Relaxed structures from a DFT study of interstitial La at the 90° Shockley partial in Si (Fd-3m)

They can include metastable forms and reference structures, such as a clean host or a free molecule. Learned potentials proposed many of the starting structures, and made any amorphous part.

The defect in the dipole's cell (LaSi576, net moment 0.9 μB), relaxed in r2SCAN:
577
Lattice="18.8602 -18.9094 0.0129 21.0645 18.9094 -0.0214 0 0 15.3992" pbc="T T T"
Si 19.701 -16.147 0.045
Si 21.878 -15.344 0.035
Si 15.087 -12.994 0.017
Si 21.761 -12.988 0.02
Si 17.309 -12.201 0.02
Si 23.942 -12.158 0.016
Si 10.554 -9.872 0.01
Si 17.265 -9.838 0.015
Si 23.905 -9.817 0.012
Si 19.49 -9.054 0.014
Si 19.508 -6.695 0.014
Si 26.12 -6.698 0.004
Si 8.264 -5.889 0.008
Si 15.062 -5.9 0.007
Si 21.733 -5.906 0.011
Si 28.334 -5.933 0.027
Si 28.365 -3.588 0.039
Si 15.157 -3.536 0.006
Si 21.824 -3.549 0.013
Si 3.692 -2.762 0.024
Si 17.423 -2.759 0.008
Si 24.055 -2.759 0.007
Si 17.721 -0.411 0.016
Si 1.12 0.398 0.049
Si 19.949 0.399 0.001
Si 20.24 2.747 0.013
Si 34.042 2.702 0.021
Si 7.36 2.788 0.003
Si 13.747 2.893 0.016
Si 22.481 3.547 0.014
Si 15.952 3.608 0.005
Si 36.257 3.553 0.006
Si 29.365 5.842 0.011
Si 16.018 5.945 0.01
Si 22.617 5.903 0.004
Si 31.619 6.635 -0.007
Si 18.228 6.715 0.003
Si 24.863 6.678 0.003
Si 24.897 9.044 0.002
Si 11.648 9.064 -0.007
Si 18.249 9.062 0.006
Si 13.85 9.835 0.025
Si 20.46 9.847 0
Si 27.133 9.823 0.007
Si 20.428 12.201 0.003
Si 27.11 12.199 -0.001
Si 16.019 12.944 -0.008
Si 22.638 12.991 -0.002
Si 22.549 15.348 0.001
Si 18.108 16.13 -0.007
Si 3.377 -0.402 0.091
Si 7.642 0.425 0.073
Si 29.296 3.448 0.066
Si 13.821 12.17 0.058
Si 30.584 -2.862 0.167
Si 13.348 0.611 0.262
Si 31.138 -0.635 0.728
Si 11.139 0.615 1.257
Si 33.353 -0.607 1.696
Si 11.718 -3.431 1.806
Si 10.589 2.868 1.761
Si 16.346 -16.145 1.946
Si 18.55 -15.344 1.949
Si 18.439 -12.988 1.941
Si 25.042 -12.958 1.926
Si 13.906 -12.257 1.939
Si 20.645 -12.197 1.939
Si 13.896 -9.865 1.929
Si 20.601 -9.842 1.935
Si 27.193 -9.818 1.909
Si 16.133 -9.065 1.94
Si 29.41 -9.094 1.929
Si 9.434 -9.049 1.938
Si 22.808 -9.042 1.936
Si 29.397 -6.775 1.937
Si 16.16 -6.69 1.942
Si 22.825 -6.693 1.934
Si 9.438 -6.645 1.928
Si 18.402 -5.91 1.939
Si 25.039 -5.91 1.928
Si 11.685 -5.83 1.869
Si 25.117 -3.56 1.93
Si 18.499 -3.548 1.942
Si 33.746 -2.9 1.94
Si 20.744 -2.754 1.933
Si 14.047 -2.705 1.909
Si 21.019 -0.403 1.915
Si 27.583 -0.432 1.892
Si 23.283 0.391 1.868
Si 37.718 0.402 1.922
Si 23.604 2.737 1.916
Si 4.119 2.759 1.941
Si 16.955 2.756 1.936
Si 32.74 3.389 1.931
Si 25.899 3.493 1.915
Si 6.261 3.61 1.91
Si 19.173 3.551 1.932
Si 12.721 3.73 1.922
Si 32.729 5.801 1.919
Si 19.296 5.905 1.929
Si 25.988 5.867 1.917
Si 12.743 6.037 1.932
Si 14.954 6.746 1.935
Si 21.521 6.7 1.926
Si 8.357 6.769 1.864
Si 28.27 9.027 1.932
Si 14.954 9.076 1.948
Si 21.558 9.058 1.927
Si 23.784 9.845 1.924
Si 17.154 9.853 1.932
Si 17.116 12.196 1.933
Si 23.762 12.208 1.925
Si 19.311 12.989 1.926
Si 25.986 13.004 1.924
Si 19.214 15.339 1.922
Si 21.402 16.141 1.919
Si 21.093 18.5 1.931
Si 31.589 -6.009 2.027
Si 4.844 -3.54 1.951
Si 27.335 -2.789 1.964
Si 7.067 -2.712 1.958
Si 14.523 -0.378 2.008
Si 4.505 0.411 2.009
Si 16.733 0.402 1.961
Si 30.382 2.647 2.028
Si 28.248 6.63 1.955
Si 31.568 -3.685 2.104
Si 6.813 -0.345 2.111
Si 29.776 0.35 2.338
Si 11.238 -0.346 3.462
Si 34.263 0.345 3.704
Si 9.489 3.684 3.698
Si 26.094 -9.068 3.84
Si 12.778 -9.034 3.846
Si 12.79 -6.637 3.823
Si 24.05 -2.761 3.848
Si 10.661 -2.653 3.753
Si 24.265 -0.409 3.822
Si 36.577 -0.415 3.797
Si 1.118 0.402 3.849
Si 26.482 0.371 3.781
Si 20.249 2.747 3.845
Si 33.996 2.711 3.836
Si 13.689 2.781 3.829
Si 22.49 3.543 3.828
Si 36.229 3.534 3.837
Si 22.626 5.904 3.843
Si 9.463 6.009 3.766
Si 24.873 6.684 3.839
Si 24.913 9.058 3.842
Si 27.151 9.861 3.848
Si 27.151 12.25 3.844
Si 22.625 12.983 3.847
Si 22.526 15.339 3.843
Si 18.109 16.147 3.846
Si 19.687 -16.146 3.862
Si 21.868 -15.341 3.866
Si 15.077 -13.01 3.858
Si 21.752 -12.991 3.862
Si 17.301 -12.214 3.862
Si 23.942 -12.192 3.858
Si 10.552 -9.873 3.86
Si 17.266 -9.85 3.859
Si 23.896 -9.85 3.856
Si 19.489 -9.062 3.858
Si 19.511 -6.703 3.857
Si 26.087 -6.741 3.851
Si 28.302 -6.039 3.857
Si 15.047 -5.874 3.863
Si 21.733 -5.907 3.856
Si 8.327 -5.811 3.863
Si 28.317 -3.732 3.868
Si 21.826 -3.553 3.851
Si 34.815 -3.607 3.894
Si 15.115 -3.499 3.869
Si 8.318 -3.397 3.855
Si 3.663 -2.771 3.865
Si 17.4 -2.746 3.865
Si 3.35 -0.41 3.871
Si 17.703 -0.398 3.919
Si 13.431 0.424 3.9
Si 19.963 0.397 3.866
Si 26.968 2.696 3.874
Si 7.32 2.891 3.86
Si 15.901 3.558 3.858
Si 29.359 5.826 3.908
Si 15.996 5.911 3.859
Si 31.612 6.634 3.852
Si 18.21 6.694 3.853
Si 11.653 6.775 3.854
Si 18.238 9.044 3.853
Si 11.643 9.094 3.861
Si 13.858 9.825 3.883
Si 20.448 9.84 3.852
Si 13.838 12.149 3.92
Si 20.416 12.195 3.851
Si 16.018 12.961 3.87
Si 30.448 -2.857 4.034
Si 29.313 3.429 3.97
Si 7.722 0.6 4.126
Si 29.883 -0.608 4.548
Si 9.922 0.606 5.128
Si 27.658 -0.618 5.529
Si 10.46 2.85 5.631
Si 11.709 -3.439 5.738
Si 33.406 -0.419 5.733
Si 37.717 0.397 5.712
Si 25.802 3.524 5.747
Si 8.368 6.749 5.715
Si 21.12 18.506 5.748
Si 16.365 -16.149 5.764
Si 18.561 -15.351 5.779
Si 18.435 -12.994 5.787
Si 25.037 -12.945 5.796
Si 13.953 -12.204 5.782
Si 20.641 -12.205 5.787
Si 20.594 -9.851 5.785
Si 13.919 -9.83 5.769
Si 27.199 -9.828 5.76
Si 9.434 -9.053 5.788
Si 22.799 -9.059 5.779
Si 29.404 -9.065 5.795
Si 16.152 -9.049 5.781
Si 9.438 -6.653 5.785
Si 16.173 -6.684 5.777
Si 22.806 -6.715 5.781
Si 29.393 -6.743 5.803
Si 18.412 -5.909 5.779
Si 25.016 -5.945 5.775
Si 11.681 -5.836 5.762
Si 4.828 -3.556 5.779
Si 18.508 -3.553 5.776
Si 25.063 -3.611 5.777
Si 27.274 -2.901 5.768
Si 20.75 -2.756 5.773
Si 33.694 -2.783 5.796
Si 7.036 -2.715 5.77
Si 14.011 -2.698 5.818
Si 21.024 -0.409 5.781
Si 4.337 0.405 5.819
Si 16.577 0.408 5.844
Si 23.247 0.401 5.754
Si 16.952 2.75 5.784
Si 23.547 2.748 5.758
Si 4.107 2.77 5.779
Si 19.183 3.542 5.773
Si 32.873 3.521 5.799
Si 6.259 3.63 5.8
Si 12.669 3.585 5.757
Si 12.711 5.93 5.764
Si 19.297 5.9 5.775
Si 25.965 5.888 5.773
Si 32.795 5.888 5.772
Si 14.921 6.701 5.787
Si 21.524 6.689 5.77
Si 28.22 6.676 5.795
Si 14.939 9.041 5.803
Si 21.559 9.048 5.772
Si 28.259 9.055 5.778
Si 17.146 9.823 5.781
Si 23.785 9.832 5.77
Si 17.12 12.166 5.781
Si 23.757 12.196 5.767
Si 19.308 12.988 5.775
Si 25.978 12.989 5.768
Si 19.221 15.345 5.77
Si 21.411 16.144 5.77
Si 31.593 -5.985 5.852
Si 31.562 -3.658 5.912
Si 6.543 -0.379 5.882
Si 14.26 -0.337 5.946
Si 30.634 2.695 5.877
Si 31.217 0.392 6.179
Si 9.824 -0.376 7.311
Si 26.682 0.319 7.518
Si 10.413 -2.685 7.597
Si 24.377 -0.42 7.621
Si 34.534 0.404 7.6
Si 26.929 2.688 7.622
Si 29.187 3.475 7.613
Si 9.478 3.676 7.588
Si 9.451 5.999 7.642
Si 19.685 -16.149 7.708
Si 21.865 -15.346 7.715
Si 15.104 -12.978 7.708
Si 21.756 -12.99 7.712
Si 17.32 -12.191 7.713
Si 23.938 -12.16 7.711
Si 10.556 -9.872 7.716
Si 17.272 -9.829 7.71
Si 23.902 -9.82 7.707
Si 12.791 -9.053 7.698
Si 19.494 -9.05 7.709
Si 26.11 -9.039 7.685
Si 12.813 -6.67 7.674
Si 19.508 -6.692 7.709
Si 26.116 -6.701 7.7
Si 8.264 -5.889 7.709
Si 15.066 -5.897 7.704
Si 21.73 -5.908 7.706
Si 28.333 -5.936 7.722
Si 21.815 -3.55 7.703
Si 28.36 -3.591 7.73
Si 34.804 -3.619 7.694
Si 8.192 -3.515 7.699
Si 15.159 -3.534 7.703
Si 3.692 -2.761 7.719
Si 17.426 -2.757 7.703
Si 24.041 -2.764 7.692
Si 17.723 -0.409 7.71
Si 36.736 -0.413 7.668
Si 1.115 0.398 7.725
Si 19.953 0.399 7.689
Si 20.247 2.746 7.702
Si 7.356 2.789 7.702
Si 34.132 2.752 7.687
Si 13.751 2.893 7.718
Si 22.49 3.545 7.697
Si 15.957 3.606 7.707
Si 36.317 3.573 7.666
Si 16.02 5.942 7.71
Si 22.616 5.902 7.7
Si 29.356 5.854 7.706
Si 31.623 6.636 7.7
Si 11.655 6.742 7.684
Si 18.23 6.712 7.703
Si 24.859 6.677 7.701
Si 24.896 9.043 7.7
Si 11.647 9.065 7.693
Si 18.251 9.059 7.707
Si 13.85 9.834 7.728
Si 20.461 9.846 7.698
Si 27.131 9.827 7.709
Si 20.429 12.201 7.695
Si 27.109 12.201 7.699
Si 16.017 12.952 7.697
Si 22.638 12.991 7.695
Si 22.549 15.349 7.692
Si 18.109 16.134 7.695
Si 3.374 -0.401 7.779
Si 7.642 0.425 7.771
Si 13.822 12.169 7.762
Si 30.573 -2.824 7.874
Si 13.35 0.61 7.963
Si 31.059 -0.553 8.376
Si 11.14 0.616 8.957
Si 33.377 -0.578 9.369
Si 11.719 -3.431 9.506
Si 10.588 2.868 9.461
Si 16.399 -16.137 9.613
Si 18.588 -15.339 9.637
Si 18.445 -12.985 9.637
Si 25.037 -12.958 9.623
Si 13.951 -12.21 9.635
Si 20.648 -12.2 9.636
Si 13.925 -9.832 9.63
Si 20.595 -9.849 9.632
Si 27.19 -9.817 9.608
Si 22.798 -9.06 9.634
Si 29.408 -9.092 9.628
Si 9.434 -9.05 9.64
Si 16.156 -9.041 9.639
Si 29.395 -6.771 9.636
Si 16.171 -6.673 9.641
Si 22.798 -6.719 9.632
Si 9.438 -6.646 9.629
Si 25.005 -5.957 9.625
Si 18.411 -5.9 9.637
Si 11.686 -5.83 9.569
Si 25.042 -3.623 9.624
Si 4.843 -3.539 9.649
Si 18.502 -3.541 9.64
Si 33.737 -2.88 9.641
Si 20.745 -2.751 9.629
Si 14.051 -2.705 9.608
Si 27.335 -0.589 9.571
Si 21.012 -0.401 9.61
Si 23.271 0.39 9.557
Si 37.762 0.412 9.595
Si 29.88 2.567 9.605
Si 23.591 2.737 9.613
Si 4.101 2.759 9.634
Si 16.966 2.754 9.637
Si 19.188 3.547 9.632
Si 25.877 3.489 9.603
Si 32.996 3.499 9.613
Si 6.248 3.609 9.606
Si 12.721 3.73 9.623
Si 19.299 5.901 9.629
Si 25.98 5.863 9.616
Si 32.8 5.854 9.618
Si 12.742 6.038 9.632
Si 28.24 6.63 9.648
Si 14.955 6.744 9.636
Si 21.523 6.696 9.626
Si 8.353 6.77 9.563
Si 28.268 9.026 9.633
Si 14.956 9.073 9.648
Si 21.56 9.055 9.626
Si 23.785 9.843 9.624
Si 17.156 9.852 9.631
Si 17.121 12.196 9.629
Si 23.762 12.207 9.623
Si 19.318 12.982 9.622
Si 25.986 13.004 9.625
Si 19.23 15.33 9.609
Si 21.414 16.139 9.616
Si 21.122 18.5 9.621
Si 31.586 -5.997 9.724
Si 27.246 -2.908 9.653
Si 7.066 -2.71 9.656
Si 14.528 -0.378 9.708
Si 4.499 0.412 9.702
Si 16.74 0.4 9.661
Si 31.557 -3.667 9.794
Si 6.809 -0.343 9.808
Si 29.417 0.274 9.874
Si 11.238 -0.346 11.162
La 31.805 1.391 11.211
Si 9.482 3.685 11.396
Si 26.089 -9.075 11.542
Si 12.782 -9.033 11.544
Si 12.792 -6.636 11.524
Si 10.661 -2.653 11.453
Si 24.208 -0.42 11.531
Si 36.725 -0.444 11.506
Si 26.409 0.349 11.491
Si 34.499 0.358 11.458
Si 13.692 2.781 11.528
Si 34.298 2.828 11.528
Si 22.504 3.54 11.543
Si 22.627 5.902 11.546
Si 9.46 6.01 11.465
Si 31.619 6.623 11.535
Si 24.872 6.681 11.54
Si 24.913 9.056 11.543
Si 20.421 12.191 11.549
Si 27.152 12.247 11.545
Si 22.628 12.981 11.546
Si 22.531 15.337 11.543
Si 18.14 16.114 11.545
Si 19.685 -16.146 11.575
Si 15.387 -15.312 11.59
Si 21.865 -15.342 11.573
Si 15.12 -12.964 11.56
Si 21.75 -12.993 11.564
Si 17.336 -12.186 11.567
Si 23.94 -12.196 11.559
Si 10.554 -9.88 11.56
Si 23.891 -9.855 11.557
Si 17.281 -9.829 11.561
Si 19.501 -9.053 11.56
Si 26.075 -6.75 11.553
Si 19.512 -6.697 11.559
Si 28.293 -6.054 11.56
Si 15.05 -5.872 11.564
Si 21.73 -5.909 11.558
Si 8.326 -5.81 11.562
Si 28.288 -3.751 11.571
Si 21.811 -3.557 11.556
Si 34.827 -3.598 11.582
Si 15.118 -3.497 11.571
Si 8.317 -3.395 11.554
Si 3.667 -2.77 11.565
Si 24.03 -2.775 11.552
Si 17.405 -2.745 11.567
Si 3.356 -0.409 11.572
Si 17.709 -0.397 11.623
Si 1.128 0.404 11.551
Si 13.433 0.423 11.6
Si 19.972 0.395 11.574
Si 20.26 2.745 11.554
Si 26.886 2.68 11.592
Si 7.311 2.892 11.558
Si 15.905 3.555 11.557
Si 29.36 5.811 11.588
Si 15.997 5.908 11.559
Si 18.212 6.69 11.552
Si 11.651 6.777 11.552
Si 18.241 9.041 11.551
Si 11.643 9.097 11.56
Si 13.859 9.827 11.579
Si 20.45 9.836 11.551
Si 27.152 9.855 11.55
Si 13.84 12.153 11.612
Si 16.022 12.965 11.563
Si 30.419 -2.862 11.717
Si 29.171 3.415 11.674
Si 7.717 0.601 11.825
Si 29.738 -0.645 12.23
Si 9.919 0.606 12.826
Si 27.58 -0.633 13.248
Si 10.458 2.851 13.327
Si 11.709 -3.44 13.438
Si 33.429 -0.431 13.44
Si 37.768 0.406 13.446
Si 8.368 6.749 13.416
Si 16.413 -16.145 13.535
Si 18.598 -15.345 13.524
Si 18.445 -12.989 13.499
Si 25.036 -12.945 13.498
Si 13.958 -12.209 13.483
Si 20.648 -12.202 13.494
Si 13.918 -9.833 13.469
Si 20.595 -9.849 13.49
Si 27.198 -9.828 13.462
Si 9.433 -9.056 13.484
Si 16.153 -9.051 13.483
Si 22.8 -9.061 13.483
Si 29.404 -9.065 13.497
Si 9.437 -6.654 13.483
Si 16.172 -6.685 13.48
Si 22.802 -6.718 13.485
Si 29.392 -6.743 13.506
Si 25.01 -5.953 13.479
Si 31.594 -5.985 13.542
Si 18.412 -5.91 13.484
Si 11.68 -5.837 13.462
Si 4.828 -3.556 13.481
Si 18.508 -3.553 13.483
Si 25.047 -3.622 13.483
Si 27.255 -2.922 13.48
Si 20.75 -2.757 13.484
Si 33.704 -2.795 13.483
Si 7.036 -2.714 13.471
Si 14.012 -2.698 13.519
Si 21.024 -0.41 13.498
Si 4.335 0.405 13.526
Si 16.579 0.407 13.546
Si 23.249 0.399 13.484
Si 16.953 2.749 13.485
Si 23.55 2.747 13.491
Si 4.104 2.77 13.488
Si 19.184 3.541 13.477
Si 25.806 3.524 13.492
Si 32.923 3.503 13.473
Si 6.257 3.63 13.503
Si 12.667 3.585 13.453
Si 12.711 5.931 13.462
Si 19.297 5.9 13.477
Si 25.967 5.887 13.474
Si 32.796 5.879 13.459
Si 14.921 6.701 13.484
Si 21.524 6.688 13.473
Si 28.23 6.653 13.49
Si 14.939 9.043 13.5
Si 21.559 9.048 13.474
Si 28.262 9.041 13.479
Si 17.147 9.822 13.476
Si 23.785 9.831 13.471
Si 17.123 12.165 13.475
Si 23.757 12.196 13.469
Si 19.314 12.979 13.476
Si 25.978 12.989 13.469
Si 19.235 15.333 13.481
Si 21.422 16.14 13.474
Si 21.154 18.506 13.463
Si 31.561 -3.656 13.59
Si 6.541 -0.378 13.584
Si 14.261 -0.337 13.647
Si 30.602 2.699 13.617
Si 31.142 0.297 13.931
Si 9.823 -0.376 15.009
Si 10.412 -2.685 15.296
Si 24.406 -0.417 15.346
Si 26.72 0.335 15.262
Si 34.522 0.369 15.331
Si 9.481 3.676 15.286
Si 9.452 5.999 15.342
Si 12.787 -9.057 15.396
Si 26.112 -9.037 15.388
Si 12.811 -6.673 15.374
Si 34.807 -3.63 15.391
Si 8.192 -3.515 15.398
Si 36.737 -0.416 15.368
Si 26.988 2.692 15.357
Si 11.656 6.741 15.383
